Relaxed structures: R-3c LaCuO3(01-12) on Pm-3m SrTiO3(100)

1 cell of LaCuO3(01-12) on 2 of SrTiO3(100), with [2-1-10] along [011]; the film is strained by +2.2% and +0.9% in the plane and −1.0% along its normal. The learned potential PET-MAD placed the film on the substrate, for up to three pairs of terminations. DFT then relaxed up to 6 Å on each side of the interface, with the rest of the substrate held and the rest of the film rigid, and the same atoms of each slab alone.

The interface (6 Cu, 6 La, 48 O, 10 Sr and 10 Ti atoms), relaxed in r2SCAN+rVV10:
80
Lattice="3.902 3.902 0 -3.902 3.902 0 0 0 43.2" pbc="T T F"
O 1.948 1.948 7.062
O 1.948 5.85 7.062
Sr -3.898 3.904 7.271
Sr 0.004 3.904 7.271
O -0.001 1.949 9.008
Ti -1.95 1.952 8.963
Ti 1.952 1.952 8.963
O -1.952 3.9 9.007
O 1.95 3.9 9.007
O -0.001 5.851 9.008
O 1.95 1.949 10.974
Sr -3.9 3.903 11.016
Sr 0.002 3.903 11.016
O 1.95 5.851 10.974
Ti -1.951 1.951 12.909
O 0 1.951 12.909
Ti 1.951 1.951 12.909
O -1.951 3.902 12.909
O 1.951 3.902 12.909
O 0 5.853 12.909
Sr 0 0 14.86
O -1.951 1.951 14.86
O 1.951 1.951 14.86
Sr 0 3.902 14.86
Ti -1.951 1.951 16.811
O 0 1.951 16.811
Ti 1.951 1.951 16.811
O -1.951 3.902 16.811
O 1.951 3.902 16.811
O 0 5.853 16.811
Sr 0 0 18.762
O -1.951 1.951 18.762
O 1.951 1.951 18.762
Sr 0 3.902 18.762
Ti -1.921 1.93 20.71
O -0.006 1.879 20.668
O -1.877 3.91 20.669
O 1.877 3.911 20.742
Ti -1.935 5.819 20.709
O -0.007 5.929 20.743
Sr 0.036 3.864 22.63
Sr 0.036 7.765 22.631
O 1.846 1.901 22.661
O -1.898 2.056 22.661
O 2.228 3.933 24.509
O -0.029 5.578 24.506
Ti -1.911 5.818 24.623
Ti 1.984 5.809 24.623
O -0.03 2.269 24.766
O -2.267 3.935 24.765
O 2.09 2.152 26.493
O 1.749 5.718 26.492
La 0.017 3.909 26.747
La -0.007 7.785 26.747
O -0.027 1.866 28.261
O -1.865 3.93 28.262
Cu -1.976 1.98 28.506
Cu 1.924 1.977 28.506
O 1.802 3.931 28.609
O -0.027 6.003 28.61
O 1.712 1.804 30.41
O -1.803 2.193 30.41
La -0.01 0.023 30.505
La -0.021 3.913 30.506
O 2.057 3.957 32.072
O -0.052 5.747 32.076
Cu -2.004 2.013 32.313
Cu 1.89 2.004 32.313
O -0.056 2.217 32.439
O -2.218 3.962 32.437
O 2.026 2.148 34.141
O 1.761 5.774 34.14
La -0.074 3.986 34.386
La 3.819 3.978 34.386
O -0.072 2.021 35.892
O -2.015 3.976 35.891
O 1.854 3.977 36.015
O -0.073 5.952 36.013
Cu 1.882 2.031 36.153
Cu 1.874 5.925 36.155

The strained slab of R-3c LaCuO3(01-12) alone (6 Cu, 6 La and 18 O atoms), relaxed in r2SCAN+rVV10:
30
Lattice="3.902 3.902 0 -3.902 3.902 0 0 0 23.04" pbc="T T F"
O 1.98 2.317 6.634
O 1.855 5.551 6.636
La 3.732 3.909 7.08
La 0.112 3.953 7.082
O -1.962 3.935 8.381
O -0.034 1.957 8.556
Cu -1.975 1.998 8.667
Cu 1.91 1.967 8.668
O -0.033 5.914 8.733
O 1.891 3.933 8.873
O -1.856 2.243 10.595
O -2.135 5.654 10.596
La -3.883 3.904 10.736
La -0.02 3.894 10.746
O 2.068 3.947 12.28
O -0.041 5.737 12.284
Cu -1.993 2.003 12.521
Cu 1.901 1.995 12.521
O -0.046 2.207 12.647
O -2.207 3.952 12.646
O 2.037 2.138 14.349
O 1.771 5.765 14.348
La -0.063 3.977 14.595
La 3.83 3.969 14.595
O -0.061 2.012 16.101
O -2.004 3.966 16.1
O 1.865 3.968 16.224
O -0.062 5.943 16.221
Cu 1.892 2.022 16.362
Cu 1.885 5.916 16.363

The interface (6 Cu, 6 La, 48 O, 10 Sr and 10 Ti atoms), relaxed in r2SCAN+rVV10:
80
Lattice="3.902 3.902 0 -3.902 3.902 0 0 0 43.2" pbc="T T F"
O 0.046 1.98 7.094
O -1.913 3.937 7.088
O 1.989 3.937 7.088
O 0.046 5.881 7.094
Ti 1.89 1.905 7.182
Ti 1.89 5.806 7.182
Sr -0.035 3.886 8.922
Sr 3.867 3.886 8.922
O -1.932 1.957 9.023
O -1.932 5.859 9.023
Ti 1.908 1.948 10.991
O 0.022 1.952 10.973
O -1.923 3.902 10.974
O 1.979 3.902 10.974
Ti 1.908 5.85 10.991
O 0.022 5.854 10.973
Sr 0 0 12.912
O -1.951 1.951 12.912
O 1.951 1.951 12.912
Sr 0 3.902 12.912
Ti -1.951 1.951 14.863
O 0 1.951 14.863
Ti 1.951 1.951 14.863
O -1.951 3.902 14.863
O 1.951 3.902 14.863
O 0 5.853 14.863
Sr 0 0 16.814
O -1.951 1.951 16.814
O 1.951 1.951 16.814
Sr 0 3.902 16.814
Ti -1.951 1.951 18.765
O 0 1.951 18.765
Ti 1.951 1.951 18.765
O -1.951 3.902 18.765
O 1.951 3.902 18.765
O 0 5.853 18.765
O 1.974 1.98 20.704
Sr 0.007 3.905 20.715
O 1.923 5.827 20.704
Sr -0.002 7.799 20.715
O -0.003 1.891 22.585
O -1.893 3.903 22.583
Ti 1.947 1.948 22.664
Ti -1.943 1.96 22.664
O 1.89 3.903 22.69
O -0.003 5.912 22.688
O 1.862 1.865 24.581
O -1.87 2.043 24.581
Sr -0.001 3.909 24.592
Sr 3.898 3.904 24.592
O 1.97 3.908 26.438
O -0.006 5.834 26.443
Cu 1.951 1.964 26.463
Cu 1.938 5.853 26.463
O -0.008 1.975 26.669
O -1.974 3.91 26.673
O 2.091 2.132 28.342
La 0.009 3.914 28.26
La 3.889 3.894 28.26
O 1.777 5.707 28.342
O -0.021 1.85 30.122
O -1.85 3.923 30.118
Cu -1.961 1.983 30.254
Cu 1.919 1.961 30.254
O 1.825 3.925 30.46
O -0.023 5.979 30.457
La -0.045 0.054 32.048
La -0.054 3.946 32.049
O 1.718 1.762 32.175
O -1.765 2.187 32.176
O 2.02 3.933 33.911
O -0.03 5.788 33.916
Cu -1.977 2.012 34.089
Cu 1.891 1.977 34.088
O -0.042 2.123 34.307
O -2.121 3.946 34.309
La 3.688 3.93 35.706
La -0.028 4.115 35.706
O 1.763 5.598 36.119
O -1.699 6.042 36.122

The strained slab of R-3c LaCuO3(01-12) alone (6 Cu, 6 La and 18 O atoms), relaxed in r2SCAN+rVV10:
30
Lattice="3.902 3.902 0 -3.902 3.902 0 0 0 23.04" pbc="T T F"
Cu 1.941 1.972 6.673
Cu 1.931 5.865 6.673
O 1.95 3.918 6.822
O -0.015 5.855 6.823
O -0.016 1.974 6.9
O -1.972 3.92 6.901
La -0.006 3.922 8.399
La 3.883 3.911 8.399
O 2.032 2.087 8.692
O 1.819 5.771 8.692
O -0.027 1.845 10.428
O -1.844 3.929 10.425
Cu -1.968 1.987 10.525
Cu 1.916 1.968 10.525
O 1.826 3.93 10.744
O -0.028 5.978 10.742
La -0.048 0.056 12.3
La -0.057 3.948 12.3
O 1.716 1.765 12.427
O -1.767 2.19 12.428
O 2.018 3.935 14.163
O -0.033 5.79 14.168
Cu -1.98 2.015 14.34
Cu 1.888 1.98 14.34
O -0.044 2.126 14.559
O -2.124 3.949 14.56
La 3.686 3.933 15.958
La -0.03 4.118 15.958
O 1.761 5.601 16.371
O -1.702 6.045 16.374

The interface (6 Cu, 6 La, 48 O, 10 Sr and 10 Ti atoms), relaxed in r2SCAN+rVV10:
80
Lattice="3.902 3.902 0 -3.902 3.902 0 0 0 43.2" pbc="T T F"
O 1.948 1.948 6.992
O 1.948 5.85 6.992
Sr -3.898 3.904 7.2
Sr 0.004 3.904 7.2
O -0.001 1.949 8.938
Ti -1.95 1.952 8.893
Ti 1.952 1.952 8.893
O -1.952 3.9 8.937
O 1.95 3.9 8.937
O -0.001 5.851 8.938
O 1.95 1.949 10.903
Sr -3.9 3.903 10.946
Sr 0.002 3.903 10.946
O 1.95 5.851 10.903
Ti -1.951 1.951 12.839
O 0 1.951 12.839
Ti 1.951 1.951 12.839
O -1.951 3.902 12.839
O 1.951 3.902 12.839
O 0 5.853 12.839
Sr 0 0 14.79
O -1.951 1.951 14.79
O 1.951 1.951 14.79
Sr 0 3.902 14.79
Ti -1.951 1.951 16.741
O 0 1.951 16.741
Ti 1.951 1.951 16.741
O -1.951 3.902 16.741
O 1.951 3.902 16.741
O 0 5.853 16.741
Sr 0 0 18.692
O -1.951 1.951 18.692
O 1.951 1.951 18.692
Sr 0 3.902 18.692
O 0.013 1.863 20.623
Ti 1.91 1.957 20.633
O -1.854 3.899 20.649
O 0.013 5.933 20.62
Ti 1.911 5.865 20.637
O 1.88 3.899 20.66
O -1.925 1.956 22.591
Sr -0.059 3.908 22.618
Sr 3.839 3.906 22.618
O -1.918 5.847 22.583
O 0.04 1.964 24.353
O 0.046 5.847 24.358
Ti 1.804 1.955 24.498
Ti 1.807 5.855 24.512
O -1.916 3.902 24.619
O 2.018 3.908 24.613
O -1.867 5.856 26.508
O -1.887 1.957 26.584
Cu -1.847 3.919 26.569
Cu 2.042 3.894 26.568
O 0.092 3.895 26.798
O -3.813 3.912 26.867
La 0.096 1.954 28.295
La 0.088 5.851 28.291
O -1.785 4.065 28.45
O 1.964 3.767 28.45
O -1.754 1.965 30.206
Cu -1.89 3.905 30.347
Cu 2.041 3.926 30.347
O 0.077 7.693 30.271
O 1.921 1.967 30.55
O 0.073 4.017 30.54
La 0.043 1.984 32.132
La 0.052 5.896 32.131
O -2.086 3.703 32.258
O 2.235 4.128 32.259
O 0.067 3.826 33.999
O -1.784 5.873 33.995
Cu -1.914 3.917 34.172
Cu 2.022 3.953 34.172
O 0.056 0.162 34.39
O 1.878 5.887 34.392
La 0.069 2.154 35.79
La -0.117 5.871 35.79
O 1.861 3.637 36.202
O -1.602 4.081 36.205
